Relaxed structures: I-42d SiO2(001) on R-3m NaLuS2(10-14)

5 cells of SiO2(001) on 4 of NaLuS2(10-14), with [2-10] along [4-40-1]; the film is strained by +2.5% and +0.1% in the plane and −0.8% along its normal. The learned potential PET-MAD placed the film on the substrate, for up to three pairs of terminations. DFT then relaxed up to 6 Å on each side of the interface, with the rest of the substrate held and the rest of the film rigid, and the same atoms of each slab alone.

The interface (28 Lu, 28 Na, 100 O, 56 S and 50 Si atoms), relaxed in r2SCAN+rVV10:
262
Lattice="7.7297 7.9165 0 -7.7297 7.9165 0 0 0 50.4" pbc="T T F"
S -5.793 6.633 7.088
S -1.929 6.633 7.088
S 1.936 6.633 7.088
S 5.801 6.633 7.088
Na -3.861 4.527 7.204
Na 0.004 4.527 7.204
Na 3.869 4.527 7.204
Na 0.004 12.443 7.204
S -1.93 2.329 7.316
S 1.935 2.329 7.316
S -1.93 10.246 7.316
S 1.935 10.246 7.316
Lu 0.002 0.44 7.416
Lu -3.863 8.357 7.416
Lu 0.002 8.357 7.416
Lu 3.867 8.357 7.416
S 0.001 0.579 9.985
Lu -1.932 2.466 9.988
Lu 1.933 2.466 9.988
Na -5.797 6.379 9.969
Na -1.933 6.379 9.969
Na 1.932 6.379 9.969
Na 5.797 6.378 9.969
S -3.864 8.496 9.985
S 0.001 8.496 9.985
S 3.866 8.496 9.985
Lu -1.932 10.383 9.988
Lu 1.933 10.383 9.988
S -3.864 4.301 10.085
S 0.001 4.301 10.085
S 3.865 4.301 10.085
S 0 12.217 10.085
S -1.932 2.478 12.683
S 1.932 2.478 12.683
S -1.932 10.394 12.683
S 1.932 10.394 12.683
Na 0 0.369 12.771
Lu -3.865 4.328 12.771
Lu 0 4.328 12.771
Lu 3.865 4.328 12.771
Na -3.865 8.286 12.771
Na 0 8.286 12.771
Na 3.865 8.286 12.771
Lu 0 12.244 12.771
S -5.797 6.177 12.86
S -1.932 6.177 12.86
S 1.932 6.177 12.86
S 5.797 6.177 12.86
S -3.865 4.365 15.448
S 0 4.365 15.448
S 3.865 4.365 15.448
S 0 12.281 15.448
Na -1.932 2.256 15.536
Na 1.932 2.256 15.536
Lu -5.797 6.214 15.536
Lu -1.932 6.214 15.536
Lu 1.932 6.214 15.536
Lu 5.797 6.214 15.536
Na -1.932 10.173 15.536
Na 1.932 10.173 15.536
S 0 0.148 15.624
S -3.865 8.064 15.624
S 0 8.064 15.624
S 3.865 8.064 15.624
S -5.797 6.252 18.212
S -1.932 6.252 18.212
S 1.932 6.252 18.212
S 5.797 6.252 18.212
Lu 0 0.185 18.3
Na -3.865 4.143 18.3
Na 0 4.143 18.3
Na 3.865 4.143 18.3
Lu -3.865 8.101 18.3
Lu 0 8.101 18.3
Lu 3.865 8.101 18.3
Na 0 12.06 18.3
S -1.932 2.034 18.389
S 1.932 2.034 18.389
S -1.932 9.951 18.389
S 1.932 9.951 18.389
Lu 1.967 2.089 20.937
S 3.859 8.136 20.927
S 0.069 0.232 21.002
Na 5.785 6.009 21.004
Na -5.771 6.052 21.004
S -0.017 8.14 20.967
S -3.895 8.154 20.986
Lu -1.886 2.038 21.078
Lu 1.914 9.944 21.078
Lu -1.981 9.999 21.093
S 0.049 11.849 21.122
S 3.85 11.828 21.117
Na -1.93 6.04 21.159
Na 1.916 5.988 21.209
S 0.051 3.839 21.31
S -3.917 11.806 21.266
Na 3.871 7.811 23.628
S 5.732 9.945 23.696
S -1.906 10.143 23.687
Lu 3.945 11.773 23.666
Lu -0.087 11.925 23.718
S -1.763 13.884 23.674
Na 0.023 7.889 23.802
S 1.927 10.069 23.787
S -2.072 5.716 23.933
Na 0.034 0.105 23.996
Lu -0.123 4.076 24.081
Lu 4.034 4.21 24.124
S 1.932 5.784 24.081
S 2.003 13.616 24.413
S -5.511 10.09 24.943
Na -2.891 8.075 25.181
O -0.753 8.023 25.831
O -0.384 3.234 25.959
O -2.825 12.211 25.986
O -0.052 12.494 26.281
Si 1.473 13.153 26.39
Si 0.909 2.575 26.599
Si -1.567 12.069 26.909
O 1.686 7.749 27.021
Si 0 7.457 27.05
O 2.447 12.04 27.092
O -6.003 6.601 27.231
Si 3.13 8.22 27.24
O 0.678 1.112 27.326
O -0.177 5.856 27.286
O 4.27 7.145 27.363
O -1.423 10.532 27.394
O 3.596 9.709 27.458
O 1.297 3.619 27.832
Si -6.434 7.835 28.205
Si 2.964 11.042 28.238
O -1.76 13.1 28.172
Si 0.221 4.726 28.362
O -0.35 8.274 28.432
Si 4.798 6.18 28.606
Si -1.375 9.503 28.623
O -1.07 3.988 29.029
O -2.799 8.838 28.968
O 1.745 10.39 29.062
O 0.192 15.032 29.115
O -3.671 3.796 29.202
O 3.533 5.411 29.211
O -5.288 8.406 29.195
O 0.916 5.592 29.553
O 5.374 7.225 29.701
O -0.827 10.402 29.869
Si -2.288 3.922 30.078
Si -3.955 8.664 30.075
Si 2.329 5.531 30.285
Si 6.876 7.135 30.308
Si 0.717 10.341 30.313
O -2.215 2.586 31.009
O -2.272 5.245 31.024
O -3.898 10.027 30.965
O 2.536 6.907 31.112
O -3.769 7.393 31.067
O 0.864 8.965 31.115
O -0.768 13.668 31.126
O 2.311 4.244 31.232
O 7.185 8.429 31.207
O 1.046 11.656 31.181
Si -1.439 1.579 32.014
Si -2.985 6.329 32.014
Si 1.653 7.912 32.014
Si -4.531 11.079 32.014
Si 0.107 12.662 32.014
O 2.2 2.283 32.924
O -0.444 2.462 32.926
O -3.984 5.45 32.924
O 0.654 7.033 32.924
O -1.99 7.212 32.926
O 5.292 8.617 32.924
O 2.648 8.795 32.926
O -0.892 11.783 32.924
O -3.536 11.961 32.926
O 1.102 13.545 32.926
Si 0.879 2.37 33.843
Si -5.305 5.537 33.843
Si -0.667 7.12 33.843
Si 3.971 8.704 33.843
Si -2.213 11.87 33.843
O 0.791 1.024 34.733
O 0.968 3.713 34.737
O -0.755 5.774 34.733
O -5.215 6.88 34.737
O 3.883 7.357 34.733
O -0.577 8.463 34.737
O 4.06 10.046 34.737
O -2.301 10.524 34.733
O 2.337 12.107 34.733
O -2.123 13.213 34.737
Si 0.107 4.746 35.633
Si 4.745 6.329 35.633
Si -6.077 7.912 35.633
Si -1.439 9.496 35.633
Si 3.199 11.079 35.633
O -0.892 3.867 36.544
O -3.536 4.045 36.546
O 3.746 5.45 36.544
O 1.102 5.628 36.546
O 5.74 7.211 36.546
O -2.438 8.617 36.544
O -5.082 8.795 36.546
O 2.2 10.2 36.544
O -0.444 10.378 36.546
O 0.654 14.95 36.544
Si -2.213 3.954 37.463
Si 2.425 5.537 37.463
Si -3.759 8.704 37.463
Si 0.879 10.287 37.463
Si -0.667 15.037 37.463
O -2.239 2.605 38.35
O 2.399 4.188 38.35
O -2.179 5.235 38.429
O 2.459 6.818 38.429
O -3.785 7.355 38.35
O 7.097 8.402 38.429
O 0.853 8.938 38.35
O -3.725 9.985 38.429
O 0.913 11.568 38.429
O -0.693 13.688 38.35
Si -1.263 1.705 39.267
Si -2.809 6.455 39.267
Si 1.829 8.038 39.267
Si -4.355 11.205 39.267
Si 0.283 12.788 39.267
O -0.019 2.564 39.817
O -1.565 7.314 39.817
O 3.073 8.897 39.817
O -3.111 12.064 39.817
O 1.527 13.647 39.817
O 2.508 2.755 40.522
O -3.676 5.922 40.522
O 0.962 7.505 40.522
O 5.6 9.088 40.522
O -0.584 12.255 40.522
Si 0.991 2.789 41.058
Si -5.193 5.955 41.058
Si -0.555 7.539 41.058
Si 4.083 9.122 41.058
Si -2.101 12.289 41.058
O 0.619 4.232 41.695
O 5.256 5.815 41.695
O -5.565 7.398 41.695
O -0.927 8.982 41.695
O 3.71 10.565 41.695
O 0.808 1.635 42.171
O -0.738 6.385 42.171
O 3.9 7.968 42.171
O -2.284 11.135 42.171
O 2.354 12.718 42.171
Si -0.635 4.828 42.513
Si 4.003 6.411 42.513
Si -6.818 7.994 42.513
Si -2.181 9.578 42.513
Si 2.457 11.161 42.513
O -1.639 4.033 43.317
O 2.999 5.616 43.317
O -3.185 8.783 43.317
O 1.453 10.366 43.317
O -0.093 15.116 43.317

The strained slab of I-42d SiO2(001) alone (100 O and 50 Si atoms), relaxed in r2SCAN+rVV10:
150
Lattice="7.7297 7.9165 0 -7.7297 7.9165 0 0 0 32" pbc="T T F"
O -5.377 6.176 7.016
O 0.581 3.171 7.289
O -4.515 10.93 8.11
O -2.898 5.98 8.211
Si -4.641 5.854 8.302
Si 1.508 2.671 8.383
O 1.575 8.506 8.716
Si -3.189 11.336 8.769
Si -1.565 6.383 8.859
Si 3.07 8.539 8.949
O -6.267 9.028 8.907
O 2.856 12.261 8.979
O -2.636 12.79 9.05
O 3.964 7.219 9.093
O -1.101 7.861 9.163
O 3.975 9.832 9.217
O -2.187 10.2 9.152
O -0.565 5.271 9.287
O -4.792 6.865 9.616
O 1.47 3.553 9.817
Si 4.736 6.164 10.027
Si 3.422 11.184 9.987
Si -5.786 8.037 10.065
Si -1.352 9.173 10.105
Si 0.387 4.546 10.398
O 5.96 6.896 10.738
O -0.168 10.053 10.719
O -3.103 3.961 10.808
O -6.974 7.334 10.933
O 3.791 5.475 11.128
O -4.933 8.979 11.1
O 2.381 10.539 11.063
O 1.136 5.767 11.167
O -2.28 8.599 11.278
O -0.571 3.78 11.442
Si 0.995 10.295 11.832
Si -0.566 15.07 11.811
Si -2.062 3.938 12.024
Si 2.471 5.587 12.049
Si -3.687 8.748 12.065
O 6.989 8.502 12.704
O 0.946 8.944 12.732
O -2.14 5.357 12.803
O 0.807 11.592 12.777
O -0.601 13.778 12.796
O 2.348 4.203 12.865
O -3.874 7.403 12.93
O -3.56 10.096 12.943
O -2.355 2.68 12.981
O 2.622 6.89 12.971
Si -1.424 1.601 13.756
Si -2.97 6.351 13.756
Si 1.668 7.935 13.756
Si -4.516 11.101 13.756
Si 0.122 12.685 13.756
O 2.215 2.306 14.667
O -0.429 2.484 14.669
O -3.969 5.472 14.667
O 0.669 7.056 14.667
O -1.975 7.234 14.669
O 5.306 8.639 14.667
O 2.662 8.817 14.669
O -0.877 11.806 14.667
O -3.521 11.984 14.669
O 1.117 13.567 14.669
Si 0.893 2.393 15.586
Si -5.29 5.559 15.586
Si -0.652 7.143 15.586
Si 3.985 8.726 15.586
Si -2.198 11.893 15.586
O 0.806 1.046 16.476
O 0.983 3.736 16.48
O -0.74 5.796 16.476
O -5.201 6.902 16.48
O 3.898 7.38 16.476
O -0.563 8.486 16.48
O 4.075 10.069 16.48
O -2.286 10.546 16.476
O 2.352 12.13 16.476
O -2.109 13.236 16.48
Si 0.122 4.768 17.376
Si 4.76 6.351 17.376
Si -6.062 7.935 17.376
Si -1.424 9.518 17.376
Si 3.214 11.101 17.376
O -0.877 3.889 18.287
O -3.521 4.067 18.289
O 3.76 5.472 18.287
O 1.117 5.651 18.289
O 5.754 7.234 18.289
O -2.423 8.639 18.287
O -5.067 8.817 18.289
O 2.214 10.222 18.287
O -0.429 10.4 18.289
O 0.669 14.972 18.287
Si -2.198 3.976 19.206
Si 2.439 5.559 19.206
Si -3.744 8.726 19.206
Si 0.894 10.309 19.206
Si -0.652 15.059 19.206
O -2.224 2.627 20.093
O 2.414 4.21 20.093
O -3.77 7.377 20.093
O 0.868 8.96 20.093
O -0.678 13.71 20.093
O -2.164 5.257 20.172
O 2.474 6.841 20.172
O 7.111 8.424 20.172
O -3.71 10.007 20.172
O 0.928 11.591 20.172
Si -1.248 1.727 21.01
Si -2.794 6.477 21.01
Si 1.844 8.06 21.01
Si -4.34 11.227 21.01
Si 0.298 12.81 21.01
O -0.004 2.587 21.56
O -1.55 7.336 21.56
O 3.088 8.92 21.56
O -3.096 12.086 21.56
O 1.542 13.67 21.56
O 2.522 2.778 22.265
O -3.661 5.944 22.265
O 0.977 7.527 22.265
O 5.614 9.111 22.265
O -0.569 12.277 22.265
Si 1.005 2.811 22.801
Si -5.178 5.978 22.801
Si -0.541 7.561 22.801
Si 4.097 9.144 22.801
Si -2.087 12.311 22.801
O 0.633 4.254 23.438
O 5.271 5.838 23.438
O -5.551 7.421 23.438
O -0.913 9.004 23.438
O 3.725 10.587 23.438
O 0.822 1.657 23.914
O -0.724 6.407 23.914
O 3.914 7.991 23.914
O -2.27 11.157 23.914
O 2.368 12.741 23.914
Si -0.62 4.85 24.256
Si 4.018 6.434 24.256
Si -6.804 8.017 24.256
Si -2.166 9.6 24.256
Si 2.472 11.183 24.256
O -1.624 4.055 25.06
O 3.013 5.638 25.06
O -3.17 8.805 25.06
O 1.467 10.388 25.06
O -0.079 15.138 25.06
